Relaxed structures from a DFT study of a regular O atom (as a self-trapping site) near the interface of SiO2 on Si3N4

They can include metastable forms and reference structures, such as a clean host or a free molecule. Learned potentials proposed many of the starting structures, and made any amorphous part.

A periodic cell (H11N81O75Si97, charge +1, net moment 1 μB), relaxed in r2SCAN:
264
Lattice="11.3 0 0 0 11.3 0 0.0291 0.0511 25.4063" pbc="T T T"
O 6.308 10.136 0.138
Si 6.877 8.617 0.236
N 1.805 6.47 0.331
Si 3.214 9.727 0.3
O 10.51 10.582 0.307
O 8.994 5.891 0.38
N 10.723 7.861 0.425
Si 9.644 2.239 0.661
O 4.991 5.932 0.799
N 4.192 8.364 0.815
O 11.082 2.949 0.938
N 1.675 9.265 0.87
Si 1.154 2.016 1.049
Si 6.113 4.8 1.069
N 3.774 11.141 1.089
N 8.302 3.074 1.245
Si 3.479 3.824 1.314
Si 5.504 10.902 1.273
Si 10.023 6.609 1.397
N 6.256 1.034 1.599
O 2.554 2.538 1.674
N 5.088 3.511 1.722
N 9.27 0.859 1.833
N 6.643 7.964 1.838
Si 10.631 11.111 1.862
Si 7.769 1.577 2.038
N 11.222 5.513 1.993
Si 1.547 6.136 1.95
N 0.668 0.887 2.218
N 2.729 4.963 2.332
N 7.115 5.266 2.422
Si 5.037 8.41 2.37
Si 1.312 9.189 2.566
Si 5.519 2.152 2.715
Si 8.04 3.869 2.744
N 5.21 10.048 2.801
Si 7.41 6.904 2.93
N 9.161 7.073 2.925
H 10.274 9.047 2.924
N 10.985 9.767 2.852
Si 3.76 11.014 2.883
N 1.495 7.542 3.067
N 7.091 2.535 3.386
Si 10.992 4.627 3.436
H 3.691 6.831 3.465
N 2.384 10.181 3.509
N 4.31 1.262 3.632
N 0.88 3.437 3.746
N 9.48 3.881 3.699
N 4.444 7.465 3.695
Si 0.705 1.703 3.827
Si 2.395 4.244 3.844
H 9.689 1.534 3.856
N 10.458 1.323 4.471
N 11.19 5.997 4.648
Si 9.702 6.743 4.557
N 6.877 7.238 4.606
N 2.445 5.671 4.729
Si 1.377 6.925 4.713
N 1.95 1.143 4.905
N 3.437 3.518 4.993
Si 3.524 1.855 5.104
Si 1.894 10.712 5.092
H 7.397 2.394 5.194
Si 5.261 7.158 5.173
N 8.552 5.52 5.285
Si 9.049 3.893 5.396
N 0.331 10.395 5.673
Si 10.286 0.3 5.774
N 9.282 7.787 5.869
N 8.044 2.656 5.95
Si 3.313 4.975 5.966
N 4.877 5.643 6.045
Si 7.825 6.84 5.998
N 1.867 7.707 6.2
N 3.084 10.144 6.23
H 10.927 4.891 6.277
N 8.918 10.683 6.275
H 5.558 10.667 6.428
N 5.091 8.261 6.541
N 10.213 4.237 6.597
N 4.178 1.531 6.683
Si 3.371 8.524 6.782
Si 9.309 9.1 6.918
Si 4.287 11.131 6.974
N 10.747 0.864 7.293
N 2.272 5.174 7.367
N 7.01 6.548 7.444
Si 0.372 10.646 7.376
Si 5.793 5.26 7.466
Si 7.451 2.475 7.554
N 6.06 3.536 7.656
Si 1.832 6.807 7.734
N 7.707 9.161 7.759
Si 7.982 10.902 7.76
N 6.793 0.866 7.924
Si 6.335 8.14 7.88
N 10.766 9.303 7.96
Si 4.66 2.546 8.091
N 1.636 0.222 8.151
N 0.557 3.185 8.243
Si 10.228 3.812 8.255
N 3.182 7.692 8.311
Si 0.526 1.503 8.402
N 8.916 2.729 8.497
Si 1.952 4.08 8.632
N 4.216 10.844 8.7
N 3.241 3.08 8.877
N 4.894 5.537 8.873
N 0.591 6.966 8.936
Si 5.657 0.373 9.249
N 8.886 11.187 9.193
Si 0.245 8.62 9.311
Si 2.596 10.974 9.446
Si 4.293 7.02 9.455
N 5.614 8.152 9.477
Si 9.4 1.487 9.604
N 10.194 4.907 9.556
H 5.255 4.98 9.641
N 5.087 1.865 9.711
N 1.697 9.553 9.873
N 11.093 1.313 9.968
H 9.337 4.909 10.091
N 1.685 4.826 10.166
Si 0.238 5.763 10.202
N 6.473 10.652 10.297
Si 3.559 2.304 10.429
N 2.409 1 10.677
Si 8.054 11.19 10.689
N 10.896 8.7 10.891
Si 5.861 9.15 10.861
N 8.432 1.597 10.992
N 3.837 6.506 11.038
H 8.783 7.071 11.037
Si 0.645 0.88 11.387
Si 2.908 5.028 11.361
Si 1.167 9.225 11.477
N 3.662 3.489 11.712
N 11.15 6.265 11.832
Si 9.957 7.561 11.772
O 7.04 8.755 11.938
N 4.455 9.193 11.914
N 8.702 10.77 12.241
Si 3.751 7.654 12.327
N 0.939 10.692 12.28
N 2.02 8.02 12.405
Si 9.076 1.186 12.509
N 10.778 1.617 12.6
O 2.206 5.417 12.783
O 5.603 4.759 12.922
Si 1.132 6.622 12.943
Si 7.432 9.953 13.017
N 6.082 11.08 13.035
Si 4.53 3.556 13.261
N 9.609 8.18 13.326
Si 4.601 10.264 13.326
H 10.191 8.986 13.537
O 3.251 11.146 13.528
O 5.409 2.258 13.591
O 8.038 1.648 13.692
N 4.647 7.067 13.752
Si 1.689 10.761 13.813
Si 6.007 5.978 13.914
O 7.454 6.77 13.893
Si 6.501 1.158 13.972
Si 0.114 1.909 14.143
O 1.213 3.083 14.175
O 0.815 6.887 14.519
Si 8.411 7.956 14.532
O 0.893 0.573 14.633
O 3.605 3.765 14.619
O 1.507 9.43 14.679
N 7.566 9.457 14.661
N 4.84 9.56 14.904
O 10.263 2.225 15.209
Si 4.508 7.931 15.25
O 6.191 5.172 15.319
Si 2.252 3.297 15.42
O 6.378 0.541 15.483
Si 1.516 8.025 15.465
Si 6.279 10.2 15.648
O 3.038 7.631 15.831
O 9.125 7.777 15.966
O 2.433 1.873 16.233
O 5.63 7.412 16.328
O 1.52 4.361 16.455
Si 6.329 5.979 16.713
Si 10.242 2.006 16.808
O 10.5 5.789 16.822
O 0.803 8.242 16.887
O 8.749 1.55 17.152
Si 9.306 6.793 17.236
O 0.087 0.969 17.256
O 7.824 6.109 17.329
O 6.156 9.96 17.255
Si 1.693 0.901 17.364
Si 0.209 4.669 17.409
O 1.97 10.577 17.472
O 10.581 3.368 17.575
O 5.468 5.142 17.751
Si 1.214 9.262 18.098
O 4.685 2.794 18.358
Si 7.973 1.791 18.541
O 7.28 3.257 18.581
Si 5.832 10.773 18.629
O 6.835 0.705 18.714
O 2.261 1.581 18.725
Si 5.801 3.912 18.73
O 9.675 7.51 18.657
O 11.09 9.72 18.731
O 4.374 0.162 18.76
O 0.6 5.122 18.898
Si 3.828 1.648 19.122
O 2.089 8.404 19.192
Si 9.983 8.85 19.538
O 9.056 1.499 19.7
O 8.562 9.578 19.774
O 6.031 9.839 19.945
O 5.732 4.609 20.182
O 3.839 6.564 20.205
Si 0.739 4.98 20.5
Si 2.507 7.473 20.472
O 3.93 2.119 20.665
O 1.833 3.808 20.725
O 1.32 6.444 20.942
Si 7.373 9.844 20.859
O 10.618 8.746 21.043
Si 4.835 5.609 21.08
Si 8.968 0.993 21.233
O 10.652 4.553 21.292
Si 3.134 3.243 21.503
O 7.668 11.326 21.498
O 10.242 0.07 21.605
O 2.89 8.46 21.714
O 8.952 2.411 22.028
O 3.981 4.549 21.973
O 5.797 6.526 21.981
O 7.279 8.71 22.018
Si 10.842 9.962 22.121
Si 10.039 3.548 22.449
O 1.118 10.271 22.371
O 2.663 2.45 22.809
Si 6.817 7.397 22.868
O 11.276 2.666 22.987
Si 2.19 9.208 22.951
O 8.101 6.485 23.283
O 10.124 9.453 23.481
Si 1.4 2.921 23.663
O 9.336 4.313 23.707
O 1.441 4.605 23.747
O 1.274 8.144 23.78
O 3.679 6.542 23.993
O 3.224 9.819 24.059
Si 8.333 5.355 24.432
N 6.118 7.775 24.395
Si 2.541 5.495 24.558
H 9.568 1.77 24.709
O 1.494 1.866 24.899
O 6.914 4.767 25.015
Si 4.701 7.165 25.123
Si 9.963 9.26 25.066
O 3.362 4.235 25.174
Si 1.078 7.986 25.368
O 8.451 8.878 25.365

A periodic cell (H11N81O75Si97, charge +1, net moment 1 μB), relaxed in HSE06:
264
Lattice="11.3 0 0 0 11.3 0 0.0291 0.0511 25.4063" pbc="T T T"
O 6.31 10.134 0.147
Si 6.874 8.616 0.245
Si 3.217 9.723 0.309
O 10.5 10.58 0.322
O 9.007 5.89 0.379
N 1.805 6.475 0.35
N 10.723 7.867 0.446
Si 9.652 2.235 0.682
O 4.998 5.927 0.805
N 4.201 8.365 0.823
N 1.68 9.265 0.884
O 11.081 2.956 0.966
Si 1.154 2.031 1.068
Si 6.118 4.794 1.072
N 3.777 11.136 1.098
N 8.3 3.066 1.251
Si 3.482 3.83 1.328
Si 5.503 10.895 1.282
Si 10.025 6.607 1.405
N 6.258 1.026 1.61
O 2.553 2.548 1.696
N 5.091 3.509 1.727
N 6.644 7.962 1.847
N 9.276 0.865 1.854
Si 10.637 11.114 1.87
Si 7.769 1.575 2.045
N 11.224 5.521 2.007
Si 1.548 6.143 1.969
N 0.668 0.892 2.228
N 2.729 4.967 2.343
N 7.12 5.262 2.421
Si 5.041 8.41 2.379
Si 1.316 9.195 2.577
Si 5.52 2.148 2.717
Si 8.038 3.865 2.743
N 5.21 10.048 2.809
Si 7.409 6.897 2.933
N 9.159 7.065 2.932
H 10.281 9.051 2.924
N 10.99 9.771 2.861
Si 3.762 11.015 2.89
N 1.495 7.548 3.081
N 7.092 2.532 3.388
Si 10.992 4.636 3.448
H 3.702 6.828 3.474
N 2.386 10.187 3.518
N 4.312 1.262 3.637
N 9.473 3.894 3.703
N 4.453 7.463 3.701
H 9.699 1.488 3.833
Si 0.704 1.706 3.835
N 0.874 3.44 3.754
Si 2.39 4.242 3.85
N 10.456 1.337 4.481
Si 9.705 6.75 4.559
N 6.885 7.209 4.607
N 2.444 5.67 4.731
N 11.191 6.002 4.657
Si 1.382 6.927 4.722
N 1.952 1.147 4.907
N 3.43 3.519 4.997
Si 3.524 1.857 5.106
Si 1.894 10.718 5.102
H 7.393 2.381 5.191
Si 5.267 7.151 5.179
N 8.566 5.516 5.314
Si 9.045 3.871 5.392
N 0.329 10.405 5.68
Si 10.288 0.305 5.779
N 8.033 2.649 5.948
N 9.28 7.79 5.868
Si 3.313 4.978 5.968
N 4.878 5.64 6.044
Si 7.825 6.853 6.007
N 1.877 7.706 6.204
N 3.081 10.146 6.237
H 10.897 4.917 6.262
N 8.919 10.686 6.271
H 5.553 10.66 6.446
N 5.094 8.262 6.534
N 10.178 4.277 6.597
N 4.18 1.533 6.681
Si 3.377 8.525 6.783
Si 9.309 9.108 6.916
Si 4.28 11.134 6.981
N 10.736 0.864 7.303
N 2.279 5.179 7.366
N 7.005 6.552 7.443
Si 0.363 10.652 7.383
Si 5.791 5.262 7.466
Si 7.447 2.477 7.556
N 6.06 3.539 7.656
Si 1.844 6.808 7.737
N 7.7 9.162 7.738
Si 7.973 10.904 7.751
N 6.784 0.87 7.92
Si 6.327 8.144 7.87
N 10.762 9.302 7.956
N 1.632 0.232 8.14
Si 4.66 2.545 8.088
N 0.556 3.192 8.223
Si 10.23 3.817 8.253
N 3.188 7.697 8.311
Si 0.526 1.515 8.4
N 8.918 2.732 8.488
Si 1.947 4.081 8.625
N 4.206 10.851 8.704
N 3.239 3.082 8.868
N 4.899 5.539 8.872
N 0.598 6.97 8.929
Si 5.651 0.377 9.245
N 8.879 11.18 9.179
Si 0.248 8.62 9.303
Si 4.299 7.023 9.45
Si 2.586 10.985 9.438
N 10.199 4.914 9.55
N 5.618 8.155 9.468
Si 9.405 1.476 9.58
H 5.261 4.985 9.639
N 5.078 1.868 9.704
N 1.691 9.561 9.858
N 11.09 1.309 9.958
H 9.346 4.915 10.089
N 1.689 4.832 10.155
Si 0.244 5.768 10.193
N 6.47 10.655 10.287
Si 3.549 2.308 10.418
N 2.397 1.008 10.665
Si 8.051 11.193 10.675
N 10.904 8.695 10.884
Si 5.87 9.15 10.852
N 8.438 1.593 10.968
N 3.845 6.504 11.029
H 8.794 7.062 11.022
Si 2.912 5.032 11.349
Si 0.642 0.877 11.372
Si 1.171 9.225 11.463
N 3.657 3.49 11.701
N 11.16 6.268 11.823
Si 9.964 7.556 11.762
O 7.058 8.759 11.915
N 4.472 9.178 11.908
N 8.705 10.777 12.225
Si 3.759 7.647 12.318
N 0.944 10.692 12.263
N 2.031 8.026 12.39
Si 9.077 1.191 12.487
N 10.782 1.611 12.585
O 2.214 5.427 12.769
O 5.589 4.751 12.928
Si 1.142 6.631 12.929
Si 7.443 9.951 13.001
N 6.09 11.071 13.019
Si 4.517 3.546 13.254
N 9.601 8.178 13.31
Si 4.616 10.249 13.313
H 10.181 8.982 13.525
O 3.264 11.124 13.502
O 5.396 2.247 13.574
O 8.028 1.661 13.654
N 4.649 7.064 13.746
Si 1.704 10.758 13.788
Si 6.501 1.157 13.945
Si 6.003 5.972 13.91
O 7.446 6.766 13.88
Si 0.108 1.895 14.133
O 1.164 3.104 14.206
O 0.827 6.902 14.504
Si 8.405 7.949 14.516
O 0.932 0.585 14.605
O 3.583 3.741 14.604
N 7.571 9.454 14.645
O 1.506 9.438 14.663
N 4.854 9.555 14.891
O 10.234 2.14 15.189
Si 4.516 7.929 15.24
O 6.194 5.171 15.314
Si 2.233 3.302 15.424
O 6.391 0.542 15.455
Si 1.525 8.037 15.452
Si 6.287 10.204 15.628
O 3.044 7.644 15.816
O 9.112 7.764 15.95
O 2.415 1.887 16.245
O 5.629 7.405 16.321
O 1.529 4.38 16.459
Si 6.329 5.976 16.707
Si 10.235 1.986 16.792
O 10.506 5.809 16.835
O 0.821 8.256 16.877
O 8.752 1.541 17.173
Si 9.297 6.799 17.232
O 6.158 9.977 17.237
O 0.088 0.972 17.267
O 7.821 6.11 17.325
Si 1.692 0.906 17.375
Si 0.205 4.671 17.396
O 10.57 3.374 17.502
O 1.968 10.584 17.486
O 5.475 5.129 17.741
Si 1.219 9.262 18.099
O 4.69 2.796 18.386
Si 7.976 1.789 18.556
O 7.282 3.252 18.594
Si 5.838 10.774 18.619
O 6.841 0.701 18.72
O 2.27 1.578 18.733
Si 5.809 3.914 18.736
O 9.654 7.523 18.651
O 11.095 9.704 18.737
O 4.385 0.165 18.763
O 0.58 5.075 18.9
Si 3.833 1.644 19.135
O 2.095 8.404 19.19
Si 9.978 8.85 19.542
O 9.049 1.502 19.722
O 8.563 9.58 19.786
O 6.037 9.834 19.931
O 5.744 4.63 20.176
O 3.84 6.572 20.217
Si 0.734 4.965 20.498
Si 2.502 7.471 20.471
O 3.921 2.106 20.68
O 1.833 3.806 20.74
O 1.313 6.436 20.914
Si 7.367 9.842 20.859
O 10.607 8.746 21.05
Si 4.839 5.613 21.08
Si 8.962 0.987 21.249
O 10.652 4.544 21.297
Si 3.134 3.24 21.511
O 7.661 11.321 21.505
O 10.231 0.06 21.624
O 2.864 8.453 21.722
O 8.959 2.401 22.048
O 3.992 4.542 21.961
O 5.794 6.524 21.992
O 7.263 8.709 22.017
Si 10.832 9.954 22.134
O 1.107 10.262 22.385
Si 10.04 3.547 22.457
O 2.665 2.463 22.826
Si 6.812 7.398 22.873
O 11.28 2.682 23.007
Si 2.179 9.203 22.963
O 8.095 6.487 23.291
O 10.124 9.447 23.497
Si 1.404 2.938 23.678
O 9.329 4.319 23.703
O 1.448 4.616 23.764
O 1.269 8.145 23.8
O 3.679 6.543 24.015
O 3.215 9.814 24.069
Si 8.334 5.358 24.436
N 6.119 7.775 24.403
Si 2.542 5.5 24.581
H 9.587 1.768 24.73
O 1.494 1.893 24.919
O 6.922 4.765 25.024
Si 4.708 7.163 25.136
Si 9.96 9.258 25.081
O 3.359 4.238 25.192
Si 1.079 7.989 25.387
O 8.449 8.878 25.381
